Relaxed structures from a DFT study of these cases:
- an O vacancy near the interface of amorphous HfO2 on amorphous InGaZnO4
- an O vacancy with added H near the interface of amorphous HfO2 on amorphous InGaZnO4

They can include metastable forms and reference structures, such as a clean host or a free molecule. Learned potentials proposed many of the starting structures, and made any amorphous part.

A periodic cell (Ga20HHf40In20O159Zn20, charge +1), relaxed in HSE06:
260
Lattice="11 0 0 0 11 0 0 0 26.3517" pbc="T T T"
O 7.91 1.084 0.048
O 6.07 8.427 0.116
In 1.724 9.327 0.265
O 4.387 5.732 0.438
O 5.192 0.099 0.476
Ga 0.867 4.335 0.717
O 3.446 8.293 0.663
In 9.582 2.128 0.918
O 10.393 5.61 0.882
Zn 5.231 2.038 1.009
O 0.198 7.979 1.133
O 7.68 9.808 1.511
Zn 6.973 7.487 1.597
O 7.193 5.425 1.687
In 4.848 9.579 1.82
In 1.89 1.044 1.926
In 9.707 9.538 1.882
O 0.743 10.305 1.866
O 0.753 2.838 1.983
O 1.848 5.372 1.976
Zn 7.276 0.612 2.067
O 3.647 2.161 2.211
Ga 9.007 5.514 2.223
In 3.638 6.617 2.194
O 8.779 7.455 2.317
O 6.606 2.428 2.382
Ga 0.656 6.77 2.471
O 9.24 3.674 2.636
O 9.254 0.89 2.678
O 5.352 7.76 2.78
O 3.206 10.45 2.825
Zn 2.963 3.794 2.907
Zn 6.195 4.228 2.917
O 1.989 7.836 3.111
O 5.86 10.851 3.4
O 4.506 4.916 3.475
O 10.465 5.932 3.634
Ga 1.636 9.624 3.58
Zn 4.24 0.936 3.715
Zn 8.155 2.466 3.849
In 0.104 3.851 3.792
O 10.294 9.297 3.938
O 1.217 0.613 4.107
O 7.648 5.995 4.543
In 9.1 7.603 4.522
In 10.188 0.375 4.604
O 1.993 4.023 4.585
In 5.78 7.188 4.746
Ga 6.835 10.382 4.859
O 6.78 3.279 5.048
O 3.674 6.86 4.967
O 7.269 8.649 4.991
O 10.206 2.649 5.197
O 8.171 0.667 5.252
O 3.741 1.696 5.407
O 2.055 9.444 5.436
In 3.619 4.863 5.555
Ga 7.245 4.825 5.903
In 2.011 0.626 6.095
Zn 5.431 2.165 6.067
Ga 2.993 8.04 6.148
O 5.973 0.086 6.346
O 5.624 5.625 6.319
O 9.899 7.508 6.469
O 10.95 10.751 6.506
O 4.734 8.488 6.752
Zn 0.366 8.803 6.759
Ga 10.622 3.057 6.945
Ga 7.725 0.981 7.095
O 0.053 4.769 7.441
O 8.309 4.907 7.412
O 1.798 7.45 7.394
Ga 4.859 10.161 7.488
O 0.983 1.927 7.61
O 3.275 4.538 7.576
Ga 9.746 6.098 7.588
O 6.456 2.25 7.717
Zn 5.531 6.972 7.741
O 3.119 10.73 7.717
O 9.179 2.178 7.772
Zn 1.722 5.631 8.088
O 8.433 10.61 8.104
In 10.375 0.398 8.439
O 7.159 7.295 8.719
In 7.783 3.47 8.928
O 0.569 9.552 8.851
O 5.718 10.42 9.069
Zn 2.003 2.281 9.17
Ga 4.178 4.556 9.265
O 4.488 6.452 9.287
O 10.22 6.679 9.337
In 7.532 9.204 9.277
Ga 2.347 10.017 9.263
Zn 5.478 1.414 9.451
O 3.907 2.708 9.559
O 6.084 4.498 10.019
O 3.596 8.92 10.028
O 2.368 5.423 10.121
Ga 10.87 8.339 10.064
O 2.129 0.488 10.293
O 7.148 1.988 10.295
O 10.063 0.922 10.405
O 8.993 3.979 10.609
In 6.3 6.609 10.565
Ga 3.129 7.155 10.561
O 9.246 9.018 10.612
Ga 9.594 5.705 10.784
O 1.322 2.774 10.959
O 1.348 7.911 11.086
O 6.46 8.786 11.105
Ga 4.894 9.866 11.094
O 5.015 0.695 11.309
In 8.294 0.705 11.366
Zn 0.617 0.633 11.557
In 3.358 1.864 11.572
Ga 1.681 4.43 11.629
O 8.151 6.435 11.643
Zn 6.729 3.385 11.702
O 10.968 5.227 11.921
O 4.521 6.755 11.901
O 3.459 3.936 12.155
In 9.826 3.263 12.466
In 8.537 8.47 12.536
O 0.253 9.975 12.572
O 4.218 9.449 12.782
O 7.902 2.206 12.9
Ga 4.418 5.24 12.91
Ga 1.017 8.352 12.957
O 8.058 10.54 13.01
O 10.748 1.602 13.205
O 6.146 4.556 13.174
O 2.618 1.062 13.334
O 1.992 6.714 13.425
O 10.355 7.507 13.415
Zn 5.499 8.276 13.472
O 1.161 3.959 13.623
Zn 7.728 5.823 13.722
O 7.206 7.665 13.85
Zn 10.224 10.753 13.935
O 9.401 4.629 14.029
Hf 0.206 5.758 14.103
Zn 3.257 10.363 14.13
Hf 1.399 2.151 14.468
Hf 7.382 0.989 14.619
O 4.191 5.511 14.747
O 1.834 8.885 14.725
O 5.628 2.287 15.092
Hf 2.958 7.18 15.234
O 4.696 8.22 15.317
Hf 5.658 4.264 15.409
O 8.921 10.906 15.38
O 0.634 0.335 15.513
O 8.409 2.376 15.718
O 7.358 5.2 15.662
O 6.049 10.85 15.712
O 1.449 5.868 15.833
H 10.077 5.999 15.796
O 2.833 2.649 15.866
O 0.059 2.797 15.961
O 3.294 10.766 16.047
Hf 9.183 4.231 16.188
Hf 4.497 1.276 16.532
Hf 9.973 1.149 16.565
Hf 1.325 9.78 16.694
Hf 5.844 9.037 16.759
O 7.539 8.089 16.924
O 2.457 7.904 17.137
O 10.796 8.217 17.113
O 5.397 4.292 17.349
Hf 1.734 3.365 17.496
O 10.895 4.5 17.552
Hf 0.778 6.541 17.667
O 10.471 10.606 17.821
O 8.34 4.657 17.934
O 5.123 7.416 17.916
O 5.819 1.475 18.038
Hf 9.044 8.768 18.147
Hf 6.745 6.105 18.184
O 9.351 2.049 18.269
O 3.441 2.279 18.264
O 2.235 10.291 18.349
O 5.105 9.927 18.5
O 2.149 5.129 18.596
O 7.981 10.435 18.577
O 0.992 2.051 18.707
Hf 3.569 8.518 19.017
Hf 5.191 3.214 19.162
O 8.131 7.186 19.197
Hf 9.881 3.856 19.289
O 10.616 6.066 19.378
Hf 9.651 0.492 19.627
O 1.637 7.692 19.576
Hf 2.543 0.852 19.697
O 5.846 5.274 19.717
Hf 6.306 0.266 19.755
O 9.999 8.843 19.975
O 6.816 2.484 20.159
O 4.534 1.27 20.368
O 8.642 4.784 20.519
Hf 1.425 5.731 20.474
O 0.479 0.164 20.599
O 2.976 9.907 20.596
O 9.688 2.255 20.734
O 4.241 7.584 20.65
O 4.146 3.834 20.802
O 0.451 4.028 20.754
O 8.122 0.187 20.928
Hf 9.275 6.705 20.923
Hf 0.77 9.12 21.04
O 2.256 1.98 21.404
O 5.99 9.928 21.425
Hf 4.696 5.714 21.623
Hf 7.549 3.53 21.715
O 0.209 7.015 21.756
Hf 0.364 2.228 21.89
O 7.916 7.837 21.861
O 2.582 5.946 22.05
Hf 4.125 2.329 22.334
O 6.539 5.198 22.289
Hf 4.182 9.223 22.256
Hf 7.898 9.782 22.39
O 2.08 8.701 22.584
O 10.103 9.543 22.554
O 4.045 0.218 22.84
O 8.982 5.659 22.846
O 6.171 2.425 22.864
O 5.102 7.387 23.073
O 8.729 2.893 23.23
O 4.17 4.28 23.225
O 0.602 0.815 23.453
O 0.41 3.388 23.527
Hf 1.545 6.998 23.498
Hf 7.265 6.729 23.56
O 8.525 0.108 24.002
O 7.252 8.773 24.107
O 3.257 2.1 24.295
Hf 9.694 4.427 24.335
Hf 10.404 10.411 24.374
O 3.978 9.264 24.487
O 6.129 0.325 24.582
Hf 7.321 2.009 24.569
O 0.108 6.024 24.601
O 2.97 6.358 24.72
Hf 4.131 0.236 24.875
O 5.901 5.867 24.889
O 0.64 8.626 24.898
Hf 1.204 2.059 25.005
Hf 3.995 4.372 25.189
O 8.508 6.364 25.242
Hf 4.602 7.438 25.325
O 8.211 3.643 25.543
O 5.551 3.09 25.746
Hf 7.294 10.038 25.785
O 10.81 0.79 25.916
O 10.723 3.331 25.931
Hf 10.164 7.275 25.866
O 9.315 9.244 25.877
O 2.248 3.696 25.997
O 2.388 0.374 26.123
Zn 6.835 4.821 26.245

A periodic cell (Ga20Hf40In20O160Zn20), relaxed in r2SCAN:
260
Lattice="11 0 0 0 11 0 0 0 26.3517" pbc="T T T"
O 8.007 1.065 0.043
O 6.145 8.405 0.11
In 1.784 9.286 0.331
O 4.455 5.745 0.441
O 5.217 0.121 0.504
Ga 0.866 4.324 0.732
O 3.53 8.276 0.692
O 10.334 5.538 0.773
In 9.65 2.104 0.981
Zn 5.249 2.064 1.075
O 0.26 7.899 1.128
O 7.66 9.825 1.516
O 7.202 5.422 1.639
Zn 6.968 7.464 1.636
In 9.713 9.541 1.888
In 4.891 9.608 1.879
O 0.759 10.276 1.869
In 1.897 1.046 1.961
O 0.711 2.818 1.968
O 1.835 5.373 1.984
Zn 7.312 0.639 2.095
O 3.652 2.185 2.239
Ga 9.017 5.507 2.176
In 3.666 6.598 2.225
O 8.796 7.464 2.264
O 6.66 2.454 2.391
Ga 0.702 6.791 2.55
O 9.3 0.791 2.643
O 9.227 3.66 2.618
O 5.367 7.776 2.807
O 3.208 10.463 2.854
Zn 3.003 3.792 3.012
Zn 6.212 4.26 2.951
O 2.041 7.861 3.137
O 5.854 10.898 3.407
O 4.515 4.973 3.477
O 10.437 5.94 3.606
Ga 1.614 9.642 3.614
Zn 4.234 0.953 3.76
In 0.089 3.853 3.796
Zn 8.148 2.529 3.938
O 10.334 9.275 3.943
O 1.176 0.666 4.077
O 7.555 6.04 4.498
In 9.059 7.618 4.511
In 10.14 0.382 4.597
O 1.958 4.057 4.621
In 5.703 7.25 4.813
Ga 6.798 10.429 4.896
O 6.705 3.341 5.034
O 7.245 8.697 5.001
O 3.599 6.853 5.067
O 8.114 0.749 5.23
O 10.065 2.712 5.172
O 3.662 1.797 5.382
O 2.036 9.51 5.456
In 3.579 4.84 5.688
Ga 7.173 4.891 5.882
In 1.946 0.713 6.085
Zn 5.335 2.271 6.07
Ga 2.945 8.1 6.203
O 5.905 0.17 6.352
O 5.557 5.652 6.42
O 9.847 7.589 6.463
O 10.907 10.818 6.485
O 4.698 8.579 6.776
Zn 0.288 8.888 6.778
Ga 10.471 3.192 6.921
Ga 7.641 1.074 7.096
O 10.972 4.888 7.437
O 8.227 5.021 7.376
O 1.731 7.611 7.48
Ga 4.799 10.26 7.529
O 0.868 2.057 7.55
Ga 9.648 6.207 7.615
O 6.328 2.323 7.734
O 3.066 10.881 7.735
O 9.055 2.288 7.76
O 3.047 4.547 7.752
Zn 5.524 7.077 7.776
O 8.374 10.676 8.055
Zn 1.577 5.82 8.17
In 10.299 0.537 8.393
Zn 2.089 2.867 8.749
O 7.125 7.412 8.794
In 7.551 3.645 8.885
O 0.445 9.7 8.86
O 5.655 10.545 9.129
Ga 2.236 10.169 9.243
O 4.415 6.6 9.307
Ga 4.113 4.708 9.409
O 10.118 6.834 9.351
In 7.477 9.351 9.362
Zn 5.396 1.547 9.485
O 3.855 2.821 9.563
O 3.53 9.074 9.965
O 5.958 4.626 10.149
O 2.244 5.719 10.146
Ga 10.751 8.474 10.075
O 9.003 4.198 10.245
O 1.954 0.579 10.345
O 9.878 1.059 10.389
O 7.059 2.189 10.36
O 1.272 3.194 10.604
In 6.182 6.745 10.605
Ga 3.029 7.377 10.588
O 9.132 9.094 10.71
Ga 9.383 5.896 10.79
O 1.259 8.166 11.102
Ga 4.763 10.058 11.071
O 6.301 8.903 11.24
O 4.862 0.878 11.329
In 10.317 2.987 11.282
Zn 0.494 0.326 11.499
In 8.033 0.774 11.456
In 3.099 1.99 11.499
Ga 1.636 4.737 11.645
O 10.769 5.284 11.832
O 7.958 6.517 11.784
Zn 6.478 3.358 11.876
O 3.401 4.097 11.988
O 4.413 6.87 11.985
In 8.409 8.525 12.687
O 3.951 9.617 12.712
O 10.996 9.992 12.706
O 10.803 1.656 12.783
Ga 4.293 5.308 12.967
Ga 0.855 8.414 12.98
O 7.389 2.089 13.088
O 8.035 10.553 13.091
O 1.811 6.695 13.244
Zn 5.248 8.346 13.263
O 2.402 1.357 13.373
O 5.948 4.561 13.357
O 10.196 7.543 13.362
O 1.058 4.08 13.488
Zn 7.328 5.92 13.816
Zn 9.996 0.085 13.878
Hf 10.926 5.738 13.921
Zn 3.057 10.639 14.011
O 6.934 7.801 14.089
O 9.047 5.161 14.373
Hf 1.034 2.35 14.504
Hf 7.175 0.895 14.704
O 1.642 8.884 14.709
O 3.792 5.344 14.761
O 9.892 2.387 14.89
Hf 2.698 7.128 15.081
O 4.483 7.977 15.081
O 5.322 1.932 15.338
O 6.009 10.435 15.533
O 8.794 10.792 15.461
O 0.54 0.535 15.605
Hf 4.988 3.899 15.597
O 0.931 6.086 15.668
O 2.513 2.994 15.817
Hf 8.705 3.889 15.897
O 3.065 10.763 15.929
O 6.739 4.829 16.058
O 7.838 2.101 16.192
Hf 5.97 8.507 16.308
O 10.818 3.474 16.398
Hf 9.762 1.117 16.561
Hf 1.279 9.874 16.651
Hf 4.712 0.482 16.811
O 7.794 7.86 16.824
O 2.5 7.747 17.076
O 10.827 8.194 17.149
O 4.488 3.873 17.477
O 0.481 4.259 17.486
O 8.898 4.781 17.639
Hf 0.851 6.53 17.634
Hf 2.417 3.331 17.741
O 5.374 7.148 17.748
O 4.969 9.646 17.795
O 10.536 10.591 17.798
Hf 7.13 5.962 17.967
Hf 9.107 8.743 18.13
O 6.076 1.202 18.204
O 3.613 1.669 18.225
O 2.286 10.144 18.343
O 9.488 1.96 18.389
O 2.33 5.261 18.563
O 8.094 10.398 18.694
Hf 3.653 8.288 18.817
O 1.261 2.132 18.923
Hf 5.401 2.954 19.183
Hf 10.315 3.679 19.225
O 6.382 4.696 19.191
O 8.315 7.104 19.198
O 10.816 5.948 19.317
O 1.633 7.782 19.542
Hf 9.908 0.384 19.679
Hf 2.713 0.64 19.755
Hf 6.664 0.3 19.977
O 10.048 8.937 19.97
O 3.938 6.803 20.25
O 7.076 2.315 20.3
O 8.896 4.561 20.34
Hf 1.732 5.865 20.434
O 3.566 9.691 20.42
O 4.76 1.198 20.478
O 0.766 0.006 20.6
O 10.036 2.164 20.753
O 4.366 3.77 20.763
O 0.749 4.086 20.769
Hf 9.418 6.467 20.845
O 8.427 0.144 21.076
Hf 0.749 9.008 21.061
O 2.487 1.868 21.457
O 6.23 9.829 21.453
Hf 7.776 3.559 21.737
O 0.281 6.971 21.726
Hf 4.627 5.612 21.774
Hf 0.634 2.322 21.915
O 8.176 7.704 21.872
O 6.598 5.201 22.088
O 2.568 5.793 22.237
Hf 4.343 9.284 22.297
Hf 4.303 2.272 22.365
Hf 8.123 9.641 22.417
O 2.256 8.662 22.478
O 10.271 9.451 22.608
O 8.991 5.375 22.716
O 4.214 0.191 22.879
O 6.344 2.451 22.903
O 5.151 7.386 22.871
O 8.946 2.77 23.216
O 4.242 4.198 23.273
O 0.711 0.809 23.468
Hf 7.33 6.653 23.479
Hf 1.616 7.016 23.529
O 0.588 3.418 23.575
O 8.639 0.018 24.023
O 7.299 8.695 24.076
O 3.352 2.045 24.334
Hf 9.785 4.38 24.351
Hf 10.544 10.401 24.417
Hf 7.521 1.911 24.518
O 4.067 9.244 24.518
O 6.222 0.303 24.61
O 0.158 6.025 24.557
O 5.937 5.874 24.817
O 3.03 6.381 24.752
O 0.736 8.623 24.912
Hf 4.215 0.222 24.963
Hf 1.294 2.018 25.04
O 8.597 6.332 25.084
Hf 4.012 4.36 25.253
O 8.201 3.648 25.439
Hf 4.674 7.436 25.38
O 5.532 3.141 25.846
Hf 7.371 9.999 25.792
O 10.898 0.74 25.943
O 10.756 3.266 25.914
Hf 10.207 7.247 25.856
O 9.376 9.208 25.896
O 2.28 3.684 26.04
O 2.453 0.344 26.151
Zn 6.812 4.755 26.229
